Relaxed structures: I41/a CaWO4(001) on P-3m1 Ge2Sb2Te5(0001)

3 cells of CaWO4(001) on 5 of Ge2Sb2Te5(0001), with [110] along [1-100]; the film is strained by −0.5% and −4.2% in the plane and +1.9% along its normal. The learned potential PET-MAD placed the film on the substrate, for up to three pairs of terminations. DFT then relaxed up to 6 Å on each side of the interface, with the rest of the substrate held and the rest of the film rigid, and the same atoms of each slab alone.

The interface (21 Ca, 20 Ge, 84 O, 20 Sb, 50 Te and 21 W atoms), relaxed in r2SCAN+rVV10:
216
Lattice="0 7.3495 0 -10.6082 -3.6748 0 0 0 67.2" pbc="T T F"
Te -8.483 -2.448 6.878
Te -10.605 1.227 6.878
Te -6.362 1.227 6.878
Te -2.118 1.227 6.878
Te -4.24 4.902 6.878
Sb -10.603 -3.671 8.584
Sb -8.481 0.004 8.584
Sb -4.238 0.004 8.584
Sb -6.359 3.679 8.584
Sb -2.116 3.679 8.584
Te -10.606 -1.223 10.6
Te -6.363 -1.223 10.6
Te -8.485 2.452 10.6
Te -4.241 2.452 10.6
Te -2.12 6.127 10.6
Ge -8.486 -2.45 12.259
Ge -6.365 1.225 12.259
Ge -2.122 1.225 12.259
Ge -4.243 4.9 12.259
Ge 0 4.9 12.259
Te -8.486 0 13.978
Te -4.243 0 13.978
Te 0 0 13.978
Te -6.365 3.675 13.978
Te -2.122 3.675 13.978
Ge -6.365 -1.225 15.697
Ge -8.486 2.45 15.697
Ge -4.243 2.45 15.697
Ge 0 2.45 15.697
Ge -2.122 6.125 15.697
Te -8.486 -2.45 17.356
Te -6.365 1.225 17.356
Te -2.122 1.225 17.356
Te -4.243 4.9 17.356
Te 0 4.9 17.356
Sb -8.486 0 19.386
Sb -4.243 0 19.386
Sb 0 0 19.386
Sb -6.365 3.675 19.386
Sb -2.122 3.675 19.386
Te -6.365 -1.225 21.088
Te -8.486 2.45 21.088
Te -4.243 2.45 21.088
Te 0 2.45 21.088
Te -2.122 6.125 21.088
Te -8.486 -2.45 24.198
Te -6.365 1.225 24.198
Te -2.122 1.225 24.198
Te -4.243 4.9 24.198
Te 0 4.9 24.198
Sb -8.486 0 25.901
Sb -4.243 0 25.901
Sb 0 0 25.901
Sb -6.365 3.675 25.901
Sb -2.122 3.675 25.901
Te -6.365 -1.225 27.93
Te -8.486 2.45 27.93
Te -4.243 2.45 27.93
Te 0 2.45 27.93
Te -2.122 6.125 27.93
Ge -8.486 -2.45 29.59
Ge -6.365 1.225 29.59
Ge -2.122 1.225 29.59
Ge -4.243 4.9 29.59
Ge 0 4.9 29.59
Te -8.486 0 31.308
Te -4.243 0 31.308
Te 0 0 31.308
Te -6.365 3.675 31.308
Te -2.122 3.675 31.308
Ge -6.365 -1.225 33.027
Ge -8.486 2.45 33.027
Ge -4.243 2.45 33.027
Ge 0 2.45 33.027
Ge -2.122 6.125 33.027
Te -8.473 -2.455 34.686
Te -6.343 1.243 34.703
Te -2.154 1.243 34.701
Te -4.264 4.921 34.715
Te -0.008 4.887 34.685
Sb -8.498 0.029 36.687
Sb -0.006 0.012 36.696
Sb -6.383 3.717 36.737
Sb -2.111 3.707 36.714
Sb -4.242 0.039 36.777
Te -10.588 -1.214 38.337
Te -8.557 2.454 38.391
Te -2.072 6.161 38.445
Te -6.396 -1.199 38.455
Te -4.241 2.489 38.452
O -4.14 0.189 41.17
O -0.147 1.015 41.211
O -7.179 1.106 41.177
O -0.59 3.869 41.201
O -7.639 3.966 41.202
O -3.681 4.673 41.183
Ca -7.414 -1.152 42.125
Ca -3.905 2.438 42.12
Ca -0.366 6.122 42.13
W -3.9 -1.236 42.182
W -0.362 2.447 42.224
W -7.424 2.524 42.2
O -5.418 -1.516 43.112
O -9.437 -0.906 43.117
O -8.95 2.176 43.097
O -1.894 2.159 43.128
O -5.901 2.789 43.123
O -2.379 6.442 43.095
O -7.085 0.391 44.015
O -0.018 0.396 44.011
O -4.243 0.878 44.014
O -3.55 4.064 44.012
O -7.775 4.545 44.01
O -0.702 4.544 44.011
Ca -9.197 0.637 44.97
Ca -2.133 0.624 44.972
Ca -5.661 4.311 44.975
W -9.199 -3.04 45.051
W -5.663 0.635 45.058
W -2.128 4.303 45.053
O -9.457 -1.534 45.991
O -5.408 -0.874 45.996
O -5.923 2.142 45.997
O -8.947 2.802 45.99
O -1.874 2.797 45.995
O -2.387 5.811 45.99
O -7.707 0.309 46.819
O -0.634 0.309 46.819
O -3.628 0.957 46.813
O -4.17 3.984 46.819
O -7.164 4.631 46.813
O -0.092 4.631 46.813
W -7.432 -1.206 47.751
W -3.896 2.469 47.751
W -0.36 6.144 47.751
Ca -3.895 -1.206 47.855
Ca -7.431 2.469 47.855
Ca -0.359 2.469 47.855
O -8.812 -1.557 48.81
O -6.049 -0.861 48.807
O -5.276 2.118 48.81
O -9.585 2.813 48.807
O -2.512 2.813 48.807
O -1.74 5.793 48.81
O -10.578 0.281 49.739
O -3.506 0.281 49.739
O -7.816 0.977 49.742
O -0.744 0.977 49.742
O -7.042 3.956 49.739
O -4.28 4.651 49.742
Ca -9.198 -3.044 50.695
Ca -5.662 0.631 50.695
Ca -2.126 4.306 50.695
W -9.199 0.633 50.799
W -2.127 0.633 50.799
W -5.663 4.308 50.799
O -5.938 -1.528 51.733
O -8.932 -0.881 51.734
O -9.475 2.147 51.733
O -2.402 2.147 51.733
O -5.396 2.794 51.734
O -1.86 6.468 51.734
O -7.164 0.957 52.548
O -0.092 0.957 52.548
O -3.628 4.631 52.548
O -4.17 0.309 52.554
O -7.707 3.984 52.554
O -0.634 3.984 52.554
W -3.896 -1.206 53.486
W -7.432 2.469 53.486
W -0.36 2.469 53.486
Ca -7.431 -1.206 53.591
Ca -3.895 2.469 53.591
Ca -0.359 6.144 53.591
O -5.276 -1.557 54.545
O -9.585 -0.861 54.542
O -2.512 -0.861 54.542
O -8.812 2.118 54.545
O -1.74 2.118 54.545
O -6.049 2.813 54.542
O -10.597 -3.374 55.514
O -7.061 0.301 55.514
O -4.264 0.958 55.516
O -3.525 3.976 55.514
O -7.8 4.633 55.516
O -0.728 4.633 55.516
Ca -9.2 0.628 56.467
Ca -2.128 0.628 56.467
Ca -5.664 4.303 56.467
W -9.2 -3.045 56.553
W -5.663 0.63 56.553
W -2.127 4.304 56.553
O -9.48 -1.509 57.446
O -5.401 -0.908 57.447
O -5.944 2.165 57.446
O -8.937 2.767 57.447
O -1.865 2.767 57.447
O -2.408 5.84 57.446
O -7.666 0.348 58.364
O -0.594 0.348 58.364
O -3.684 0.908 58.358
O -4.13 4.023 58.364
O -7.22 4.582 58.358
O -0.148 4.582 58.358
W -7.444 -1.211 59.262
Ca -3.906 -1.211 59.267
Ca -7.442 2.464 59.267
W -3.908 2.463 59.262
Ca -0.37 2.464 59.267
W -0.371 6.138 59.262
O -8.867 -1.377 60.282
O -6.019 -1.043 60.28
O -5.331 2.298 60.282
O -9.556 2.632 60.28
O -2.483 2.632 60.28
O -1.795 5.973 60.282

The strained slab of I41/a CaWO4(001) alone (21 Ca, 84 O and 21 W atoms), relaxed in r2SCAN+rVV10:
126
Lattice="0 7.3495 0 -10.6082 -3.6748 0 0 0 33.6" pbc="T T F"
O -4.121 0.236 7.248
O -7.208 1.028 7.249
O -0.135 1.033 7.248
O -7.658 3.908 7.248
O -0.586 3.914 7.249
O -3.672 4.705 7.248
Ca -7.431 -1.206 8.232
W -3.896 -1.204 8.243
W -7.432 2.469 8.243
Ca -3.895 2.471 8.232
W -0.36 2.473 8.243
Ca -0.358 6.148 8.232
O -5.407 -1.509 9.177
O -9.455 -0.898 9.175
O -8.943 2.165 9.178
O -1.871 2.166 9.177
O -5.919 2.776 9.175
O -2.383 6.451 9.175
O -7.084 0.375 10.103
O -0.012 0.375 10.104
O -4.241 0.891 10.102
O -3.549 4.05 10.104
O -7.778 4.566 10.103
O -0.705 4.565 10.102
W -9.199 -3.042 11.142
Ca -9.199 0.633 11.052
W -5.663 0.633 11.142
Ca -2.127 0.633 11.052
Ca -5.663 4.308 11.052
W -2.127 4.308 11.142
O -9.464 -1.534 12.078
O -5.402 -0.875 12.079
O -5.928 2.141 12.077
O -8.938 2.8 12.079
O -1.866 2.8 12.079
O -2.392 5.816 12.077
O -7.705 0.309 12.912
O -0.633 0.309 12.912
O -3.627 0.957 12.906
O -4.169 3.984 12.912
O -7.163 4.632 12.906
O -0.09 4.632 12.906
W -7.431 -1.206 13.844
W -3.895 2.469 13.844
W -0.359 6.144 13.844
Ca -3.894 -1.205 13.949
Ca -7.43 2.47 13.949
Ca -0.358 2.47 13.949
O -8.81 -1.556 14.904
O -6.047 -0.861 14.9
O -5.274 2.118 14.904
O -9.583 2.814 14.9
O -2.511 2.814 14.9
O -1.738 5.793 14.904
O -10.577 0.282 15.833
O -3.505 0.282 15.833
O -7.815 0.977 15.836
O -0.743 0.977 15.836
O -7.041 3.956 15.833
O -4.279 4.652 15.836
Ca -9.197 -3.043 16.788
Ca -5.661 0.632 16.788
Ca -2.125 4.306 16.788
W -9.198 0.633 16.892
W -2.126 0.633 16.892
W -5.662 4.308 16.892
O -5.937 -1.528 17.826
O -8.931 -0.881 17.827
O -9.473 2.147 17.826
O -2.401 2.147 17.826
O -5.395 2.794 17.827
O -1.859 6.469 17.827
O -4.169 0.309 18.647
O -7.163 0.957 18.641
O -0.09 0.957 18.641
O -7.705 3.984 18.647
O -0.633 3.984 18.647
O -3.627 4.632 18.641
W -3.895 -1.206 19.579
W -7.431 2.469 19.579
W -0.359 2.469 19.579
Ca -7.43 -1.205 19.684
Ca -3.894 2.47 19.684
Ca -0.358 6.144 19.684
O -5.274 -1.556 20.639
O -9.583 -0.861 20.635
O -2.511 -0.861 20.635
O -8.81 2.118 20.639
O -1.738 2.118 20.639
O -6.047 2.814 20.635
O -10.596 -3.373 21.607
O -7.06 0.301 21.607
O -4.263 0.959 21.609
O -3.523 3.976 21.607
O -7.799 4.633 21.609
O -0.727 4.633 21.609
W -9.198 -3.045 22.647
Ca -9.199 0.628 22.56
W -5.662 0.63 22.647
Ca -2.127 0.628 22.56
Ca -5.663 4.303 22.56
W -2.126 4.305 22.647
O -9.479 -1.509 23.54
O -5.399 -0.908 23.54
O -5.943 2.166 23.54
O -8.935 2.767 23.54
O -1.863 2.767 23.54
O -2.407 5.84 23.54
O -7.665 0.349 24.457
O -0.593 0.349 24.457
O -3.683 0.908 24.451
O -4.129 4.023 24.457
O -7.219 4.583 24.451
O -0.147 4.583 24.451
W -7.442 -1.211 25.355
Ca -3.905 -1.211 25.361
Ca -7.441 2.464 25.361
W -3.906 2.464 25.355
Ca -0.369 2.464 25.361
W -0.37 6.139 25.355
O -8.866 -1.376 26.376
O -6.018 -1.043 26.373
O -5.33 2.299 26.376
O -9.554 2.632 26.373
O -2.482 2.632 26.373
O -1.794 5.973 26.376
